Relaxed structures from a DFT study of AlCl3 adsorbed on bare 4H-SiC(11-20)

They can include metastable forms and reference structures, such as a clean host or a free molecule. Learned potentials proposed many of the starting structures, and made any amorphous part.

A slab (1 Al, 56 C, 3 Cl and 56 Si atoms), relaxed in r2SCAN+rVV10 with the first 48 atoms held:
116
Lattice="10.6518 0 0 0 10.0683 0 0 0 30" pbc="T T F"
C 5.322 3.176 5
C 10.648 3.176 5
C 0.009 8.21 5
C 5.334 8.21 5
C 3.58 0.685 5.093
C 8.906 0.686 5.093
C 1.751 5.72 5.093
C 7.077 5.72 5.093
Si 0.177 4.915 5.233
Si 5.503 4.915 5.233
Si 5.154 9.95 5.233
Si 10.48 9.95 5.233
Si 3.742 2.418 5.278
Si 9.068 2.418 5.278
Si 1.589 7.452 5.278
Si 6.915 7.453 5.278
Si 2.654 0.008 6.533
Si 7.98 0.009 6.532
C 0.896 0.635 6.545
C 6.222 0.635 6.545
Si 0.884 2.519 6.497
Si 6.21 2.519 6.497
Si 2.677 5.043 6.533
Si 8.003 5.043 6.533
C 4.435 5.669 6.545
C 9.761 5.669 6.545
Si 4.447 7.553 6.497
Si 9.773 7.553 6.497
C 2.646 3.164 6.559
C 7.971 3.164 6.558
C 2.685 8.198 6.559
C 8.011 8.198 6.559
C 3.536 0.614 8.109
C 8.862 0.615 8.109
Si 3.553 2.506 8.117
Si 8.879 2.507 8.117
C 0.009 3.133 8.095
C 5.335 3.133 8.095
Si 0.018 5.021 8.114
Si 5.344 5.021 8.114
C 1.795 5.648 8.109
C 7.121 5.649 8.109
Si 1.778 7.54 8.117
Si 7.104 7.542 8.118
C 5.322 8.167 8.096
C 10.648 8.167 8.095
Si 5.313 10.055 8.114
Si 10.639 10.055 8.114
C 6.208 0.614 9.644
Si 0.88 2.504 9.645
Si 6.212 2.508 9.636
C 2.658 3.143 9.643
C 7.986 3.142 9.643
Si 2.664 5.03 9.644
Si 7.996 5.027 9.642
C 4.442 5.655 9.644
C 9.77 5.65 9.642
Si 4.443 7.55 9.639
Si 9.775 7.548 9.642
C 7.996 8.178 9.642
Si 7.991 10.066 9.645
Si 2.661 -0.001 9.656
C 0.887 0.612 9.652
C 2.67 8.178 9.653
Si 5.322 0.005 11.197
C 3.541 0.614 11.209
C 8.876 0.614 11.166
Si 3.55 2.504 11.163
Si 8.886 2.502 11.171
C 0.01 3.126 11.191
C 5.332 3.135 11.181
Si 0.011 5.012 11.174
Si 5.344 5.018 11.164
C 1.789 5.647 11.178
C 7.115 5.647 11.18
Si 1.763 7.54 11.179
Si 7.107 7.537 11.163
C 5.332 8.18 11.193
C 10.641 8.169 11.185
Si 0 10.06 11.213
Si 8.02 0.03 12.747
C 6.259 0.644 12.699
C 2.63 3.158 12.716
C 7.976 3.165 12.725
Si 8.01 5.03 12.746
C 4.423 5.675 12.739
C 9.751 5.669 12.73
Si 4.417 7.555 12.709
C 7.996 8.205 12.71
Si 2.629 0.007 12.777
C 0.874 0.607 12.782
Si 0.864 2.488 12.802
Si 6.235 2.517 12.751
Si 2.658 5.038 12.754
Si 9.777 7.553 12.779
C 2.672 8.191 12.762
Si 3.72 2.433 13.975
Si 9.048 2.397 14.036
Si 0.164 4.91 14.048
Si 5.488 4.899 14.032
Si 1.536 7.423 14.027
Si 7.01 7.431 14.028
C 3.59 0.67 14.222
C 8.916 0.666 14.186
C 5.307 3.157 14.247
C 1.749 5.69 14.199
C 7.057 5.705 14.197
C 5.365 8.273 14.234
Si 5.472 0.124 14.299
C 10.623 3.182 14.268
C 10.613 8.171 14.267
Si 10.567 9.979 14.321
Cl 4.417 7.838 15.74
Al 4.075 0.337 16.12
Cl 0.857 0.425 16.127
Cl 3.669 0.816 18.093

A slab (56 C and 56 Si atoms), relaxed in r2SCAN+rVV10 with the first 48 atoms held:
112
Lattice="10.6518 0 0 0 10.0683 0 0 0 26" pbc="T T F"
C 5.322 3.176 5
C 10.648 3.176 5
C 0.009 8.21 5
C 5.334 8.21 5
C 3.58 0.685 5.093
C 8.906 0.686 5.093
C 1.751 5.72 5.093
C 7.077 5.72 5.093
Si 0.177 4.915 5.233
Si 5.503 4.915 5.233
Si 5.154 9.95 5.233
Si 10.48 9.95 5.233
Si 3.742 2.418 5.278
Si 9.068 2.418 5.278
Si 1.589 7.452 5.278
Si 6.915 7.453 5.278
Si 2.654 0.008 6.533
Si 7.98 0.009 6.532
C 0.896 0.635 6.545
C 6.222 0.635 6.545
Si 0.884 2.519 6.497
Si 6.21 2.519 6.497
Si 2.677 5.043 6.533
Si 8.003 5.043 6.533
C 4.435 5.669 6.545
C 9.761 5.669 6.545
Si 4.447 7.553 6.497
Si 9.773 7.553 6.497
C 2.646 3.164 6.559
C 7.971 3.164 6.558
C 2.685 8.198 6.559
C 8.011 8.198 6.559
C 3.536 0.614 8.109
C 8.862 0.615 8.109
Si 3.553 2.506 8.117
Si 8.879 2.507 8.117
C 0.009 3.133 8.095
C 5.335 3.133 8.095
Si 0.018 5.021 8.114
Si 5.344 5.021 8.114
C 1.795 5.648 8.109
C 7.121 5.649 8.109
Si 1.778 7.54 8.117
Si 7.104 7.542 8.118
C 5.322 8.167 8.096
C 10.648 8.167 8.095
Si 5.313 10.055 8.114
Si 10.639 10.055 8.114
C 0.886 0.617 9.645
C 6.212 0.617 9.645
Si 0.883 2.512 9.645
Si 6.209 2.512 9.645
C 2.659 3.143 9.645
C 7.985 3.144 9.645
Si 2.668 5.03 9.645
Si 7.994 5.031 9.645
C 4.445 5.651 9.645
C 9.771 5.651 9.645
Si 4.448 7.546 9.645
Si 9.774 7.546 9.645
C 2.671 8.177 9.645
C 7.998 8.178 9.646
Si 2.663 10.064 9.645
Si 7.989 10.065 9.645
C 3.536 0.614 11.181
C 8.862 0.614 11.181
Si 3.553 2.506 11.173
Si 8.879 2.507 11.173
C 0.009 3.133 11.195
C 5.335 3.133 11.195
Si 0.018 5.021 11.176
Si 5.344 5.021 11.176
C 1.795 5.648 11.181
C 7.121 5.649 11.181
Si 1.778 7.541 11.173
Si 7.104 7.541 11.173
C 5.322 8.167 11.195
C 10.648 8.167 11.195
Si 5.313 10.055 11.176
Si 10.639 10.055 11.176
C 0.897 0.635 12.746
C 6.223 0.635 12.746
C 2.646 3.164 12.732
C 7.972 3.164 12.732
C 4.434 5.669 12.746
C 9.76 5.669 12.746
C 2.685 8.198 12.732
C 8.011 8.198 12.732
Si 2.655 0.009 12.758
Si 7.981 0.009 12.758
Si 0.884 2.519 12.794
Si 6.21 2.519 12.794
Si 2.677 5.043 12.758
Si 8.003 5.043 12.758
Si 4.447 7.553 12.794
Si 9.773 7.553 12.794
Si 3.742 2.419 14.013
Si 9.068 2.419 14.013
Si 1.589 7.453 14.013
Si 6.915 7.453 14.013
Si 0.177 4.916 14.057
Si 5.503 4.916 14.057
Si 5.154 9.95 14.057
Si 10.48 9.95 14.057
C 3.581 0.686 14.197
C 8.907 0.686 14.197
C 1.75 5.721 14.197
C 7.076 5.721 14.197
C 5.322 3.177 14.29
C 10.648 3.177 14.29
C 0.009 8.211 14.29
C 5.335 8.211 14.29
